Relaxed surfaces of HfN6Ca3Sn2 (P-3m1)

Miller indices refer to the conventional cell with roughly a = 3.3 Å, c = 16.6 Å. A slab's termination, or an adsorbate's site, needn't be the most stable one. Unless it was free, the lattice is the bulk crystal's, which may come from another functional.

A (01-14) slab (15 Ca, 5 Hf, 30 N and 10 Sn atoms), relaxed in r2SCAN+rVV10:
60
Lattice="3.2896 0 0 0 20.1027 0 0 0 24.6307" pbc="T T F"
Ca 1.645 5.184 7.447
N 0 0.353 7.534
N 0 7.036 7.528
Ca 1.645 11.889 7.496
Ca 1.645 18.598 7.473
N 0 13.79 7.626
Sn 1.645 1.803 7.721
N 0 3.346 7.685
Sn 1.645 8.492 7.726
N 0 10.033 7.7
Hf 1.645 15.215 7.801
N 0 16.776 7.783
N 1.645 1.955 9.903
Sn 0 3.495 9.949
N 1.645 8.627 9.906
N 1.645 15.351 9.866
Hf 0 16.935 9.948
Ca 0 0.137 9.963
N 1.645 4.997 10.009
Ca 0 6.788 9.956
Sn 0 10.166 9.961
N 1.645 11.668 10.035
Ca 0 13.447 9.991
N 1.645 18.397 10.069
N 0 3.584 12.199
N 0 10.263 12.218
N 0 16.98 12.194
Ca 1.645 1.75 12.322
Sn 1.645 5.102 12.305
Ca 1.645 8.436 12.315
Sn 1.645 11.771 12.325
Ca 1.645 15.122 12.309
Hf 1.645 18.488 12.315
N 0 6.61 12.413
N 0 13.288 12.431
N 0 19.995 12.436
Ca 0 3.426 14.64
N 1.645 5.205 14.596
N 1.645 11.876 14.622
N 1.645 18.578 14.562
Sn 0 6.707 14.67
N 1.645 8.246 14.724
Ca 0 10.085 14.675
Sn 0 13.378 14.682
N 1.645 14.918 14.728
Ca 0 16.736 14.668
Hf 0 20.041 14.683
N 1.645 1.522 14.765
N 0 0.097 16.848
Hf 1.645 1.658 16.829
N 0 6.84 16.931
Sn 1.645 8.381 16.905
N 0 13.527 16.945
Sn 1.645 15.069 16.909
N 0 3.083 17.005
Ca 1.645 4.984 17.135
N 0 9.837 17.102
N 0 16.52 17.097
Ca 1.645 11.688 17.184
Ca 1.645 18.377 17.157

A (01-13) slab (30 Ca, 10 Hf, 60 N and 20 Sn atoms), relaxed in r2SCAN+rVV10:
120
Lattice="6.5792 0 0 -1.6448 18.6361 0 0 0 27.6782" pbc="T T F"
Ca -0.001 7.888 7.115
N 1.587 9.412 7.58
N 4.994 9.412 7.58
Sn 3.29 10.653 7.97
Sn 0.001 10.802 8.03
N 1.655 12.276 8.234
N 4.924 12.276 8.231
Ca 3.29 14.039 8.227
Ca -0.001 14.069 8.236
N 1.644 15.913 8.604
N 4.935 15.913 8.606
Ca 1.643 2.017 9.049
Ca 4.936 2.015 9.049
Hf 0.001 17.286 8.959
Hf 3.29 17.279 8.957
N 0 0.197 9.138
N 3.289 0.197 9.137
N -0.001 3.808 9.343
N 3.289 3.85 9.308
N 0 6.775 9.405
Sn 1.637 5.256 9.664
Sn 4.941 5.255 9.665
N 3.289 6.751 9.916
Ca 1.671 8.571 9.854
Ca 4.908 8.57 9.854
N 0 10.498 10.194
N 3.291 10.462 10.164
Sn 4.929 11.993 10.45
Sn 1.651 11.993 10.455
N -0.002 13.483 10.756
N 3.292 13.473 10.76
Ca 1.646 15.24 10.9
Ca 4.934 15.241 10.907
N -0.001 17.153 11.024
N 3.291 17.151 11.023
Hf 0 0.067 11.298
Hf 3.29 0.071 11.301
N 1.648 1.507 11.606
N 4.931 1.506 11.606
Ca 0 3.328 11.716
Ca 3.289 3.345 11.713
N 1.605 5.166 11.862
N 4.974 5.166 11.862
Sn 3.289 6.666 12.129
Sn 0 6.652 12.241
N 1.629 8.137 12.388
N 4.951 8.136 12.385
Ca 0.001 9.966 12.52
Ca 3.289 9.961 12.522
N 1.65 11.792 12.722
N 4.93 11.788 12.732
Sn -0.005 13.266 12.991
Sn 3.296 13.266 12.998
N 1.645 14.792 13.283
N 4.934 14.782 13.319
Ca -0.002 16.616 13.405
Ca 3.292 16.617 13.406
N 1.645 18.464 13.534
N 4.934 18.458 13.539
Hf 1.645 1.307 13.839
Hf 4.934 1.307 13.839
N 0 2.785 14.145
N 3.29 2.792 14.139
Ca 1.647 4.633 14.273
Ca 4.932 4.633 14.272
N 0 6.457 14.395
N 3.29 6.467 14.359
Sn 1.65 7.983 14.688
Sn 4.928 7.983 14.68
N 3.294 9.461 14.946
N -0.005 9.457 14.956
Ca 1.644 11.283 15.158
Ca 4.935 11.288 15.156
N 0.016 13.112 15.29
N 3.274 13.113 15.293
Sn 1.645 14.597 15.437
Sn 4.935 14.583 15.549
N 0.04 16.083 15.817
N 3.25 16.083 15.817
Ca 1.645 17.921 15.963
Ca 4.935 17.904 15.965
N 1.642 1.106 16.072
N 4.938 1.107 16.072
Hf 0 2.542 16.377
Hf 3.29 2.546 16.38
N 1.646 4.096 16.654
N 4.933 4.098 16.655
Ca -0.001 6.009 16.778
Ca 3.29 6.008 16.771
N 1.647 7.766 16.922
N 4.932 7.776 16.919
Sn -0.006 9.256 17.223
Sn 3.295 9.256 17.228
N 1.645 10.751 17.484
N 4.933 10.787 17.514
Ca -0.026 12.678 17.824
Ca 3.316 12.679 17.824
N 4.935 14.498 17.762
Sn 0.008 15.993 18.014
Sn 3.283 15.994 18.014
N 1.645 14.474 18.273
N 1.645 17.441 18.335
N 4.935 17.399 18.371
N 0.001 2.416 18.541
N 3.29 2.416 18.54
Ca 1.647 0.596 18.629
Ca 4.933 0.598 18.629
Hf 1.644 3.964 18.72
Hf 4.934 3.97 18.721
N 0.001 5.336 19.075
N 3.289 5.337 19.072
Ca 1.645 7.18 19.442
N -0.01 8.973 19.444
N 3.3 8.973 19.447
Ca 4.934 7.21 19.451
Sn 1.644 10.447 19.648
Sn 4.934 10.596 19.708
N 0.058 11.837 20.098
N 3.23 11.837 20.098
Ca 1.646 13.361 20.563
